Relaxed structures from a DFT study of Pd on Hf's site in HfO2 (P21/c)

They can include metastable forms and reference structures, such as a clean host or a free molecule. Learned potentials proposed many of the starting structures, and made any amorphous part.

A periodic cell (Hf47O96Pd), relaxed in HSE06:
144
Lattice="-4.2463 10.3485 -5.2284 4.2463 10.3485 5.2284 11.134 -5.1742 -5.2284" pbc="T T T"
Hf 7.714 7.524 -8.956
O 6.207 6.416 -7.957
O 6.671 3.907 -7.72
O 6.68 9.074 -7.739
O 3.405 6.872 -7.05
O 8.471 6.889 -7.06
O 8.532 1.715 -7.041
Hf 5.11 2.785 -6.759
Hf -0.023 7.963 -6.755
Hf 5.108 7.975 -6.749
Hf 7.338 0.219 -6.311
Hf 2.218 5.38 -6.32
Hf 7.326 5.365 -6.295
Hf 7.404 10.513 -6.342
Hf 2.21 10.565 -6.312
O 9.152 9.359 -6.071
O 9.058 -0.867 -6.023
O 3.928 4.276 -6.021
O 9.055 4.313 -6.025
O -1.215 9.462 -6.023
O 3.92 9.46 -6.021
O 10.894 6.654 -5.392
O 5.801 11.651 -5.364
O 10.877 -3.844 -5.347
O 5.769 1.334 -5.337
O 10.906 1.351 -5.344
O 0.662 6.505 -5.348
O 5.757 6.499 -5.342
O 0.643 11.686 -5.333
O 10.9 11.709 -5.341
O 6.249 3.846 -5.105
O 1.106 9.02 -5.114
O 6.25 9.009 -5.122
O 8.127 11.19 -4.492
O 8.087 0.886 -4.427
O 8.069 6.045 -4.428
O 2.964 6.058 -4.435
O -2.179 11.249 -4.448
O 2.961 11.237 -4.435
Hf -0.481 10.125 -4.159
Hf 4.678 10.135 -4.151
Hf 9.795 -0.209 -4.14
Hf 4.67 4.963 -4.133
Hf 9.791 4.985 -4.142
Hf 9.847 10.079 -4.15
Hf 9.786 15.289 -4.144
Hf 6.906 2.376 -3.689
Hf 12.024 2.384 -3.703
Hf 6.903 7.549 -3.7
Hf 1.779 7.556 -3.704
Hf 12.023 7.6 -3.716
Hf 1.769 12.73 -3.693
Hf 6.919 12.681 -3.733
Hf 12.026 12.715 -3.703
O 8.617 -1.709 -3.41
O 3.483 3.478 -3.392
O 8.625 3.477 -3.409
O 3.49 8.648 -3.408
O 8.612 8.637 -3.395
O -1.657 8.665 -3.396
O -1.674 13.824 -3.405
O 3.466 13.833 -3.404
O 8.616 13.79 -3.422
O 10.474 1.245 -2.733
O 5.331 1.259 -2.72
O 5.326 6.432 -2.722
O 10.461 6.431 -2.743
O 0.21 6.453 -2.728
O 0.11 11.627 -2.733
O 5.333 11.605 -2.746
O 10.472 11.583 -2.73
O 5.332 16.774 -2.732
O 5.802 -1.26 -2.49
O 0.696 3.932 -2.494
O 5.802 3.915 -2.483
O 10.939 3.914 -2.499
O 0.674 9.134 -2.508
O 5.804 9.094 -2.5
O 5.807 14.253 -2.51
O 10.913 9.07 -2.44
O 0.62 14.204 -2.434
O 7.66 12.022 -1.852
O 2.524 1.7 -1.825
O 7.657 1.7 -1.82
O 12.793 1.687 -1.839
O 2.525 6.882 -1.818
O 7.644 6.871 -1.822
O 12.776 6.892 -1.815
O 2.514 12.048 -1.843
Pd -0.986 13.039 -1.78
O 2.522 17.219 -1.823
Hf -0.898 2.813 -1.537
Hf 4.224 2.805 -1.516
Hf 9.377 2.792 -1.526
Hf -0.892 7.995 -1.532
Hf 4.226 7.992 -1.521
Hf 9.351 7.974 -1.512
Hf 4.235 13.156 -1.534
Hf 1.322 0.216 -1.095
Hf 1.337 5.399 -1.085
Hf 6.465 5.392 -1.082
Hf 11.594 5.399 -1.102
Hf 1.301 10.616 -1.073
Hf 6.458 10.56 -1.086
Hf 1.308 15.705 -1.047
O 3.036 4.28 -0.758
O 8.175 4.281 -0.793
O 13.298 4.286 -0.799
O 3.027 9.482 -0.795
O 8.162 9.457 -0.776
O 3.06 14.643 -0.792
O 4.883 6.505 -0.104
O 10.021 6.497 -0.119
O 4.885 11.683 -0.124
O 0.236 3.847 0.116
O 10.493 3.826 0.111
O 5.361 3.86 0.148
O 5.355 9.021 0.116
O 10.484 9.021 0.138
O 0.227 9.059 0.115
O 5.375 14.193 0.11
O 0.238 19.381 0.119
O 0.404 14.371 0.313
O 12.329 6.046 0.795
O 2.082 6.054 0.8
O 7.218 6.062 0.788
O 2.056 11.24 0.795
O 7.211 11.246 0.785
O 2.137 16.467 0.784
Hf 3.805 4.988 1.105
Hf 8.929 4.951 1.082
Hf 3.776 10.139 1.077
Hf 8.919 10.135 1.097
Hf 3.803 15.322 1.082
Hf 6.029 7.543 1.54
Hf 11.147 7.544 1.529
Hf 6.019 12.726 1.526
O 2.606 8.643 1.815
O 7.728 8.651 1.828
O 2.643 13.82 1.827
O 4.462 6.414 2.508
O 4.45 11.608 2.495
O 4.918 9.09 2.728
Hf 3.358 7.976 3.703

A periodic cell (Hf47O96Pd, charge -1, net moment 1 μB), relaxed in HSE06:
144
Lattice="-4.2463 10.3485 -5.2284 4.2463 10.3485 5.2284 11.134 -5.1742 -5.2284" pbc="T T T"
Hf 7.764 7.55 -8.922
O 6.204 6.419 -7.951
O 6.685 3.909 -7.712
O 6.681 9.085 -7.713
O 8.538 1.711 -7.064
O 3.398 6.877 -7.039
O 8.516 6.869 -7.039
Hf -0.013 7.985 -6.768
Hf 5.114 7.967 -6.752
Hf 5.124 2.756 -6.723
Hf 7.331 0.253 -6.287
Hf 2.229 5.382 -6.304
Hf 7.335 5.357 -6.299
Hf 2.2 10.564 -6.345
Hf 7.341 10.558 -6.319
O 9.053 -0.891 -6.024
O 3.934 4.278 -6.014
O 9.071 4.305 -6.028
O -1.205 9.468 -6.018
O 3.923 9.47 -6.033
O 9.053 9.464 -6.02
O 5.623 1.162 -5.525
O 0.641 11.675 -5.356
O 10.903 11.677 -5.364
O 10.893 -3.842 -5.336
O 10.901 1.336 -5.345
O 0.647 6.504 -5.346
O 5.775 6.481 -5.341
O 10.897 6.51 -5.346
O 5.774 11.676 -5.347
O 6.231 3.754 -5.069
O 1.12 9.021 -5.125
O 6.235 9.01 -5.111
O 2.963 11.246 -4.463
O 8.063 0.843 -4.448
O 8.087 6.045 -4.426
O 2.967 6.05 -4.429
O -2.167 11.237 -4.43
O 8.086 11.224 -4.435
Hf 9.815 4.978 -4.153
Hf 9.744 -0.19 -4.147
Hf 4.692 4.924 -4.128
Hf -0.454 10.135 -4.145
Hf 4.665 10.136 -4.149
Hf 9.806 10.135 -4.136
Hf 9.795 15.292 -4.123
Hf 12.026 2.369 -3.705
Hf 1.776 7.539 -3.707
Hf 6.898 7.543 -3.701
Hf 12.028 7.56 -3.694
Hf 1.774 12.721 -3.705
Hf 6.906 12.715 -3.695
Hf 12.034 12.719 -3.71
Pd 6.988 2.507 -3.456
O 8.622 -1.735 -3.406
O 3.46 3.472 -3.4
O 8.699 3.473 -3.397
O -1.634 8.649 -3.41
O 8.61 8.648 -3.406
O 3.473 8.657 -3.41
O -1.651 13.819 -3.399
O 3.482 13.822 -3.404
O 8.612 13.807 -3.403
O 10.475 11.625 -2.782
O 5.338 1.306 -2.748
O 10.469 1.26 -2.725
O 0.203 6.431 -2.733
O 10.464 6.436 -2.73
O 5.322 6.476 -2.739
O 0.201 11.607 -2.735
O 5.309 11.608 -2.739
O 5.331 16.782 -2.729
O 5.81 -1.243 -2.509
O 0.674 3.92 -2.496
O 10.962 3.927 -2.493
O 0.68 9.094 -2.504
O 5.797 9.101 -2.503
O 10.923 9.099 -2.498
O 0.669 14.264 -2.49
O 5.802 14.269 -2.5
O 5.718 4.029 -2.422
O 2.514 1.703 -1.818
O 7.69 1.69 -1.816
O 12.78 1.701 -1.82
O 2.518 6.881 -1.821
O 7.656 6.87 -1.829
O 12.778 6.885 -1.816
O 2.52 12.052 -1.825
O 7.614 12.055 -1.824
O 2.522 17.235 -1.814
Hf -0.89 2.813 -1.514
Hf 4.234 2.809 -1.532
Hf 9.402 2.823 -1.518
Hf -0.896 7.977 -1.527
Hf 4.231 7.977 -1.534
Hf 9.36 7.986 -1.52
Hf -0.906 13.147 -1.527
Hf 4.236 13.148 -1.53
Hf 1.33 0.221 -1.081
Hf 1.33 5.385 -1.08
Hf 6.46 5.417 -1.071
Hf 11.599 5.399 -1.085
Hf 1.334 10.563 -1.091
Hf 6.458 10.555 -1.082
Hf 1.335 15.738 -1.094
O 3.036 4.291 -0.779
O 8.166 4.282 -0.786
O 13.305 4.291 -0.789
O 8.123 9.414 -0.781
O 3.041 9.472 -0.796
O 3.046 14.639 -0.796
O 4.89 6.511 -0.113
O 10.014 6.486 -0.119
O 4.877 11.677 -0.116
O 0.238 3.847 0.119
O 5.357 3.841 0.144
O 10.497 3.842 0.115
O 0.25 9.022 0.113
O 5.348 9.018 0.118
O 10.487 8.979 0.113
O 0.238 14.194 0.117
O 5.361 14.187 0.115
O 0.235 19.368 0.122
O 12.332 6.046 0.801
O 2.084 6.062 0.796
O 7.214 6.064 0.812
O 2.074 11.234 0.796
O 7.194 11.224 0.797
O 2.086 16.404 0.785
Hf 3.792 4.957 1.093
Hf 8.922 4.959 1.089
Hf 3.786 10.137 1.088
Hf 8.96 10.183 1.06
Hf 3.795 15.308 1.085
Hf 11.145 7.542 1.525
Hf 6.035 7.566 1.532
Hf 6.017 12.713 1.529
O 2.607 8.642 1.82
O 7.738 8.659 1.827
O 2.609 13.819 1.821
O 4.457 6.433 2.494
O 4.442 11.603 2.503
O 4.924 9.095 2.735
Hf 3.354 7.976 3.7

A periodic cell (Hf47O96Pd, charge -2), relaxed in HSE06:
144
Lattice="-4.2463 10.3485 -5.2284 4.2463 10.3485 5.2284 11.134 -5.1742 -5.2284" pbc="T T T"
Hf 7.788 7.542 -8.921
O 6.223 6.409 -7.957
O 6.699 3.907 -7.739
O 6.697 9.08 -7.714
O 8.566 1.67 -7.061
O 3.401 6.862 -7.044
O 8.52 6.916 -7.026
Hf 5.103 2.827 -6.761
Hf 0.001 7.987 -6.76
Hf 5.104 7.979 -6.745
Hf 7.371 0.189 -6.297
Hf 2.209 5.385 -6.31
Hf 7.332 5.402 -6.317
Hf 2.186 10.599 -6.33
Hf 7.332 10.573 -6.306
O 9.079 4.333 -6.067
O 9.085 -0.905 -6.045
O 3.884 4.272 -6.011
O -1.198 9.477 -6.021
O 3.927 9.455 -6.023
O 9.062 9.487 -6.02
O 5.748 1.329 -5.379
O 10.901 11.68 -5.35
O 10.892 -3.856 -5.343
O 10.893 1.323 -5.336
O 0.632 6.5 -5.346
O 5.769 6.544 -5.343
O 10.898 6.515 -5.328
O 0.625 11.697 -5.264
O 5.775 11.68 -5.335
O 6.18 3.986 -5.166
O 1.098 9.001 -5.11
O 6.259 9.038 -5.109
O 8.073 0.673 -4.36
Pd 7.189 2.416 -4.436
O 2.943 6.05 -4.423
O 8.082 6.051 -4.422
O -2.181 11.204 -4.407
O 8.098 11.245 -4.431
O 2.903 11.157 -4.342
Hf 9.801 15.305 -4.152
Hf 9.819 -0.247 -4.131
Hf 4.668 4.947 -4.092
Hf 9.797 4.947 -4.144
Hf -0.443 10.137 -4.133
Hf 4.655 10.143 -4.146
Hf 9.805 10.144 -4.135
Hf 12.008 2.374 -3.693
Hf 1.775 7.545 -3.702
Hf 12.018 7.538 -3.69
Hf 6.899 7.563 -3.709
Hf 1.766 12.712 -3.69
Hf 6.884 12.727 -3.715
Hf 12.03 12.716 -3.699
O 8.697 3.378 -3.514
O 8.667 -1.795 -3.434
O 3.45 3.457 -3.416
O -1.63 8.624 -3.416
O 3.493 8.624 -3.413
O 8.625 8.652 -3.41
O -1.632 13.808 -3.403
O 3.501 13.793 -3.433
O 8.613 13.819 -3.412
O 10.463 1.23 -2.72
O 0.208 6.431 -2.731
O 10.443 6.43 -2.722
O 5.322 6.509 -2.749
O 0.188 11.601 -2.693
O 5.321 11.621 -2.731
O 10.471 11.607 -2.736
O 5.324 16.769 -2.732
O 5.113 1.124 -2.562
O 5.853 -1.301 -2.504
O 0.662 3.922 -2.502
O 10.941 3.924 -2.521
O 0.682 9.095 -2.5
O 5.804 9.124 -2.502
O 10.94 9.089 -2.49
O 0.675 14.269 -2.485
O 5.802 14.267 -2.501
O 5.648 4.063 -2.423
O 2.457 1.748 -1.787
O 12.776 1.712 -1.818
O 2.517 6.889 -1.806
O 7.628 6.917 -1.81
O 12.766 6.871 -1.815
O 2.501 12.087 -1.782
O 7.643 12.063 -1.826
O 2.518 17.249 -1.808
O 7.621 1.707 -1.596
Hf 4.284 2.779 -1.558
Hf 9.24 2.76 -1.581
Hf -0.886 2.78 -1.535
Hf -0.889 7.975 -1.529
Hf 4.241 7.982 -1.535
Hf 9.349 7.99 -1.513
Hf 4.235 13.148 -1.529
Hf -0.893 13.159 -1.513
Hf 1.343 0.219 -1.085
Hf 1.348 5.378 -1.077
Hf 6.44 5.398 -1.099
Hf 11.563 5.365 -1.093
Hf 1.328 10.567 -1.081
Hf 6.478 10.57 -1.08
Hf 1.338 15.743 -1.093
O 3.041 4.291 -0.78
O 13.303 4.29 -0.809
O 8.188 4.354 -0.839
O 3.053 9.487 -0.81
O 8.186 9.493 -0.796
O 3.055 14.66 -0.813
O 4.882 6.513 -0.115
O 10.013 6.507 -0.113
O 4.883 11.676 -0.119
O 0.261 3.82 0.112
O 5.377 3.846 0.147
O 10.482 3.845 0.112
O 0.249 9.014 0.101
O 5.368 9.016 0.113
O 10.494 9.007 0.114
O 0.241 14.197 0.125
O 5.347 14.185 0.116
O 0.236 19.355 0.109
O 2.072 6.05 0.808
O 12.324 6.023 0.793
O 7.201 6.051 0.819
O 2.068 11.211 0.809
O 7.193 11.22 0.808
O 2.075 16.391 0.794
Hf 3.794 4.95 1.077
Hf 8.917 4.957 1.072
Hf 3.792 10.129 1.08
Hf 8.964 10.185 1.141
Hf 3.792 15.306 1.088
Hf 11.151 7.539 1.525
Hf 6.037 7.555 1.529
Hf 6.017 12.714 1.536
O 2.613 8.628 1.804
O 7.749 8.654 1.822
O 2.608 13.798 1.802
O 4.459 6.433 2.495
O 4.426 11.592 2.492
O 4.927 9.096 2.726
Hf 3.356 7.974 3.692

A periodic cell (Hf47O96Pd), relaxed in DD-r2SCAN (22% exact exchange):
144
Lattice="-4.2408 10.328 -5.2028 4.2408 10.328 5.2028 11.0645 -5.164 -5.2028" pbc="T T T"
Hf 7.647 7.513 -8.911
O 6.147 6.404 -7.911
O 6.621 3.904 -7.686
O 6.629 9.06 -7.704
O 8.453 1.733 -6.987
O 3.353 6.88 -6.998
O 8.4 6.893 -7.009
Hf 5.066 2.778 -6.725
Hf -0.042 7.946 -6.72
Hf 5.063 7.958 -6.714
Hf 7.281 0.216 -6.279
Hf 2.185 5.368 -6.289
Hf 7.269 5.353 -6.264
Hf 2.177 10.543 -6.28
Hf 7.343 10.492 -6.309
O 9.094 9.355 -6.054
O 9.009 -0.844 -6.01
O 3.903 4.288 -6.007
O 9.006 4.328 -6.013
O -1.214 9.464 -6.009
O 3.895 9.463 -6.008
O 10.814 6.639 -5.356
O 10.8 -3.834 -5.315
O 5.717 1.335 -5.305
O 10.829 1.349 -5.312
O 0.635 6.496 -5.315
O 5.706 6.491 -5.31
O 5.748 11.633 -5.331
O 0.616 11.667 -5.301
O 10.822 11.686 -5.309
O 6.208 3.837 -5.084
O 1.09 9.002 -5.093
O 6.208 8.992 -5.1
O 8.06 11.154 -4.454
O 8.018 0.865 -4.386
O 2.921 6.029 -4.396
O 8.002 6.017 -4.389
O -2.195 11.212 -4.409
O 2.917 11.197 -4.395
Hf 9.735 -0.204 -4.119
Hf 4.635 4.958 -4.112
Hf 9.734 4.983 -4.123
Hf -0.49 10.109 -4.137
Hf 4.642 10.12 -4.129
Hf 9.786 10.063 -4.128
Hf 9.726 15.263 -4.122
Hf 6.859 2.377 -3.671
Hf 11.952 2.383 -3.685
Hf 1.756 7.546 -3.685
Hf 6.855 7.539 -3.681
Hf 11.949 7.587 -3.697
Hf 1.745 12.708 -3.672
Hf 6.87 12.662 -3.713
Hf 11.953 12.694 -3.684
O 8.578 -1.725 -3.411
O 3.467 3.454 -3.391
O 8.585 3.453 -3.41
O -1.647 8.631 -3.395
O 3.474 8.612 -3.407
O 8.569 8.605 -3.392
O 8.577 13.746 -3.421
O -1.667 13.782 -3.398
O 3.451 13.786 -3.404
O 10.406 1.243 -2.713
O 5.289 1.256 -2.701
O 0.192 6.439 -2.709
O 5.283 6.419 -2.703
O 10.392 6.418 -2.721
O 0.094 11.6 -2.713
O 5.29 11.582 -2.726
O 10.404 11.559 -2.711
O 5.289 16.74 -2.713
O 5.771 -1.254 -2.482
O 0.689 3.927 -2.487
O 5.771 3.911 -2.475
O 10.883 3.911 -2.492
O 0.669 9.117 -2.5
O 5.772 9.079 -2.492
O 5.777 14.228 -2.502
O 10.857 9.056 -2.434
O 0.615 14.18 -2.428
O 2.49 1.717 -1.798
O 7.599 1.719 -1.793
O 12.71 1.702 -1.812
O 2.492 6.887 -1.791
O 7.585 6.879 -1.794
O 12.692 6.898 -1.788
O 2.482 12.044 -1.815
O 7.602 12.019 -1.825
Pd -0.989 13.016 -1.767
O 2.489 17.207 -1.797
Hf -0.9 2.805 -1.529
Hf 4.2 2.797 -1.507
Hf 9.326 2.786 -1.519
Hf -0.893 7.976 -1.523
Hf 4.2 7.974 -1.512
Hf 9.301 7.957 -1.503
Hf 4.21 13.127 -1.525
Hf 1.309 0.214 -1.09
Hf 1.323 5.385 -1.079
Hf 6.426 5.379 -1.076
Hf 11.53 5.386 -1.095
Hf 6.42 10.538 -1.08
Hf 1.287 10.592 -1.067
Hf 1.297 15.673 -1.044
O 3.029 4.289 -0.767
O 8.144 4.294 -0.805
O 13.242 4.298 -0.811
O 3.021 9.482 -0.807
O 8.132 9.459 -0.787
O 3.054 14.634 -0.805
O 4.85 6.495 -0.098
O 9.963 6.488 -0.111
O 4.852 11.662 -0.117
O 0.239 3.838 0.111
O 10.447 3.819 0.105
O 5.339 3.851 0.143
O 0.23 9.037 0.11
O 5.333 9.003 0.112
O 10.438 9.003 0.133
O 5.354 14.164 0.105
O 0.242 19.341 0.115
O 0.401 14.335 0.299
O 2.059 6.024 0.814
O 7.169 6.032 0.803
O 12.256 6.016 0.81
O 2.031 11.199 0.809
O 7.163 11.206 0.799
O 2.114 16.417 0.798
Hf 8.888 4.946 1.078
Hf 3.789 4.983 1.102
Hf 3.759 10.123 1.073
Hf 8.878 10.12 1.093
Hf 3.787 15.296 1.078
Hf 6 7.534 1.532
Hf 11.093 7.534 1.523
Hf 5.99 12.705 1.52
O 2.61 8.607 1.79
O 7.708 8.616 1.802
O 2.644 13.774 1.801
O 4.439 6.402 2.501
O 4.426 11.584 2.489
O 4.906 9.076 2.711
Hf 3.352 7.958 3.686

A periodic cell (Hf47O96Pd, charge -1, net moment 1 μB), relaxed in DD-r2SCAN (22% exact exchange):
144
Lattice="-4.2408 10.328 -5.2028 4.2408 10.328 5.2028 11.0645 -5.164 -5.2028" pbc="T T T"
Hf 7.7 7.537 -8.879
O 6.146 6.403 -7.907
O 6.638 3.902 -7.682
O 6.633 9.069 -7.682
O 8.464 1.726 -7.014
O 3.347 6.884 -6.988
O 8.441 6.874 -6.986
Hf 5.082 2.749 -6.691
Hf 5.072 7.948 -6.72
Hf -0.03 7.965 -6.734
Hf 7.277 0.25 -6.256
Hf 7.279 5.341 -6.268
Hf 2.2 5.368 -6.275
Hf 2.17 10.539 -6.316
Hf 7.286 10.533 -6.289
O 9.008 -0.868 -6.014
O 3.913 4.291 -6.003
O 9.024 4.315 -6.016
O -1.201 9.469 -6.007
O 3.901 9.47 -6.022
O 9.006 9.466 -6.01
O 5.579 1.168 -5.486
O 10.818 -3.834 -5.304
O 10.827 1.334 -5.314
O 0.623 6.493 -5.315
O 5.726 6.472 -5.31
O 10.823 6.5 -5.315
O 0.618 11.654 -5.325
O 5.725 11.656 -5.316
O 10.829 11.655 -5.332
O 6.195 3.748 -5.053
O 1.108 9.001 -5.105
O 6.197 8.991 -5.092
O 7.999 0.822 -4.409
O 2.927 6.019 -4.391
O 8.021 6.011 -4.387
O -2.183 11.194 -4.392
O 2.925 11.206 -4.427
O 8.02 11.181 -4.395
Hf 9.688 -0.188 -4.127
Hf 4.66 4.919 -4.108
Hf 9.757 4.971 -4.132
Hf -0.461 10.117 -4.125
Hf 4.634 10.119 -4.129
Hf 9.749 10.118 -4.116
Hf 9.739 15.265 -4.104
Hf 11.956 2.367 -3.688
Hf 1.756 7.527 -3.69
Hf 6.853 7.531 -3.684
Hf 11.958 7.548 -3.676
Hf 1.753 12.699 -3.688
Hf 6.861 12.693 -3.677
Hf 11.963 12.697 -3.693
O 8.586 -1.752 -3.409
Pd 6.945 2.5 -3.446
O 3.448 3.446 -3.402
O 8.659 3.446 -3.398
O -1.62 8.61 -3.412
O 3.46 8.622 -3.411
O 8.574 8.609 -3.409
O -1.638 13.77 -3.401
O 3.469 13.775 -3.405
O 8.576 13.76 -3.405
O 10.41 11.599 -2.762
O 5.297 1.299 -2.73
O 10.405 1.255 -2.707
O 0.189 6.416 -2.715
O 10.4 6.42 -2.713
O 5.282 6.461 -2.721
O 0.187 11.581 -2.717
O 5.271 11.582 -2.72
O 5.291 16.745 -2.712
O 5.781 -1.24 -2.502
O 0.671 3.914 -2.49
O 10.906 3.921 -2.487
O 0.677 9.078 -2.497
O 5.769 9.084 -2.496
O 10.87 9.083 -2.491
O 0.666 14.237 -2.484
O 5.775 14.242 -2.493
O 5.69 4.022 -2.418
O 2.483 1.72 -1.792
O 7.635 1.704 -1.794
O 12.698 1.718 -1.793
O 2.487 6.887 -1.794
O 7.6 6.874 -1.804
O 12.697 6.891 -1.789
O 2.49 12.047 -1.799
O 7.56 12.051 -1.797
O 2.491 17.221 -1.788
Hf -0.888 2.803 -1.507
Hf 4.212 2.801 -1.526
Hf 9.355 2.814 -1.511
Hf -0.893 7.957 -1.52
Hf 4.208 7.958 -1.526
Hf 9.313 7.966 -1.513
Hf -0.904 13.118 -1.52
Hf 4.213 13.119 -1.522
Hf 1.32 0.217 -1.077
Hf 1.32 5.371 -1.075
Hf 6.424 5.402 -1.067
Hf 11.538 5.385 -1.08
Hf 1.323 10.539 -1.086
Hf 6.422 10.531 -1.078
Hf 1.324 15.703 -1.089
O 3.034 4.301 -0.793
O 8.137 4.29 -0.8
O 13.253 4.303 -0.804
O 8.094 9.413 -0.795
O 3.039 9.473 -0.809
O 3.044 14.629 -0.811
O 4.86 6.499 -0.108
O 9.959 6.476 -0.114
O 4.848 11.656 -0.11
O 0.245 3.835 0.113
O 5.339 3.832 0.137
O 10.454 3.833 0.109
O 0.255 9.001 0.107
O 5.329 8.998 0.112
O 10.443 8.96 0.106
O 0.244 14.164 0.111
O 5.343 14.157 0.109
O 0.242 19.327 0.115
O 2.063 6.029 0.81
O 7.168 6.031 0.825
O 12.26 6.013 0.815
O 2.052 11.191 0.81
O 7.148 11.182 0.81
O 2.064 16.351 0.798
Hf 3.779 4.949 1.087
Hf 8.884 4.952 1.084
Hf 3.773 10.119 1.083
Hf 8.92 10.164 1.057
Hf 3.782 15.281 1.079
Hf 11.094 7.53 1.516
Hf 6.008 7.553 1.524
Hf 5.991 12.691 1.521
O 2.615 8.605 1.793
O 7.719 8.62 1.8
O 2.617 13.771 1.793
O 4.437 6.418 2.486
O 4.422 11.577 2.495
O 4.915 9.079 2.715
Hf 3.351 7.956 3.681

A periodic cell (Hf47O96Pd, charge -2), relaxed in DD-r2SCAN (22% exact exchange):
144
Lattice="-4.2408 10.328 -5.2028 4.2408 10.328 5.2028 11.0645 -5.164 -5.2028" pbc="T T T"
Hf 7.723 7.531 -8.879
O 6.164 6.396 -7.912
O 6.651 3.902 -7.705
O 6.65 9.067 -7.683
O 8.492 1.683 -7.012
O 3.35 6.874 -6.991
O 8.447 6.92 -6.976
Hf 5.061 2.819 -6.727
Hf -0.016 7.968 -6.728
Hf 5.063 7.961 -6.714
Hf 7.313 0.187 -6.266
Hf 2.178 5.373 -6.28
Hf 7.278 5.388 -6.286
Hf 7.278 10.55 -6.276
Hf 2.158 10.576 -6.302
O 9.037 -0.878 -6.031
O 3.863 4.288 -6.004
O 9.026 4.335 -6.047
O -1.196 9.476 -6.008
O 3.908 9.465 -6.018
O 9.016 9.488 -6.009
O 10.819 -3.844 -5.311
O 5.697 1.327 -5.347
O 10.818 1.323 -5.304
O 0.607 6.491 -5.314
O 5.718 6.531 -5.312
O 10.824 6.503 -5.299
O 5.726 11.657 -5.303
O 10.827 11.66 -5.319
O 0.602 11.675 -5.239
O 6.141 3.973 -5.145
O 1.087 8.984 -5.093
O 6.219 9.017 -5.091
Pd 7.138 2.406 -4.399
O 2.901 6.017 -4.384
O 8.017 6.02 -4.383
O -2.195 11.165 -4.37
O 8.032 11.202 -4.391
O 8.003 0.654 -4.312
O 2.86 11.108 -4.298
Hf 9.76 -0.239 -4.11
Hf 4.64 4.942 -4.076
Hf 9.738 4.94 -4.121
Hf -0.45 10.121 -4.114
Hf 4.622 10.127 -4.126
Hf 9.749 10.128 -4.115
Hf 9.745 15.278 -4.131
Hf 11.938 2.374 -3.675
Hf 1.755 7.534 -3.686
Hf 11.949 7.528 -3.674
Hf 6.854 7.552 -3.691
Hf 1.749 12.69 -3.677
Hf 6.839 12.705 -3.697
Hf 11.961 12.694 -3.682
O 8.657 3.358 -3.5
O 8.632 -1.811 -3.438
O 3.441 3.432 -3.421
O -1.618 8.59 -3.415
O 3.484 8.584 -3.418
O 8.59 8.614 -3.413
O 3.49 13.744 -3.437
O -1.62 13.762 -3.404
O 8.578 13.77 -3.415
O 10.396 1.229 -2.699
O 0.194 6.416 -2.712
O 10.379 6.417 -2.704
O 5.285 6.493 -2.73
O 0.175 11.577 -2.678
O 5.282 11.595 -2.712
O 10.407 11.583 -2.716
O 5.285 16.735 -2.714
O 5.085 1.122 -2.555
O 5.822 -1.295 -2.498
O 0.659 3.917 -2.495
O 10.889 3.92 -2.512
O 0.679 9.079 -2.493
O 5.776 9.108 -2.497
O 10.888 9.076 -2.484
O 0.672 14.242 -2.482
O 5.773 14.241 -2.495
O 5.628 4.055 -2.423
O 12.696 1.729 -1.791
O 2.435 1.762 -1.764
O 2.486 6.898 -1.78
O 7.573 6.926 -1.783
O 12.686 6.88 -1.788
O 2.47 12.085 -1.757
O 7.586 12.061 -1.799
O 2.487 17.235 -1.783
Hf 4.268 2.773 -1.556
Hf 9.192 2.756 -1.567
O 7.55 1.746 -1.549
Hf -0.884 2.774 -1.526
Hf -0.886 7.956 -1.521
Hf 4.218 7.963 -1.528
Hf 9.303 7.971 -1.507
Hf -0.89 13.13 -1.507
Hf 4.212 13.12 -1.522
Hf 1.335 0.218 -1.082
Hf 1.338 5.364 -1.073
Hf 6.407 5.384 -1.096
Hf 11.504 5.353 -1.088
Hf 1.318 10.545 -1.078
Hf 6.442 10.546 -1.077
Hf 1.328 15.709 -1.09
O 8.167 4.375 -0.852
O 3.039 4.301 -0.796
O 13.251 4.304 -0.823
O 3.051 9.491 -0.826
O 8.159 9.495 -0.814
O 3.053 14.652 -0.829
O 4.853 6.502 -0.111
O 9.961 6.497 -0.107
O 4.853 11.657 -0.113
O 0.265 3.812 0.106
O 5.359 3.838 0.137
O 10.437 3.833 0.105
O 0.254 8.996 0.096
O 5.348 8.997 0.105
O 10.45 8.986 0.106
O 0.248 14.167 0.118
O 5.329 14.156 0.11
O 0.243 19.316 0.103
O 2.051 6.018 0.822
O 7.154 6.018 0.834
O 12.253 5.99 0.809
O 2.048 11.171 0.822
O 7.147 11.177 0.82
O 2.055 16.34 0.805
Hf 3.782 4.943 1.07
Hf 8.879 4.952 1.068
Hf 3.78 10.113 1.075
Hf 8.925 10.167 1.131
Hf 3.78 15.28 1.082
Hf 6.011 7.543 1.519
Hf 11.102 7.529 1.516
Hf 5.994 12.693 1.528
O 2.62 8.592 1.777
O 7.73 8.618 1.794
O 2.616 13.753 1.776
O 4.438 6.418 2.487
O 4.409 11.568 2.486
O 4.918 9.081 2.706
Hf 3.354 7.956 3.673
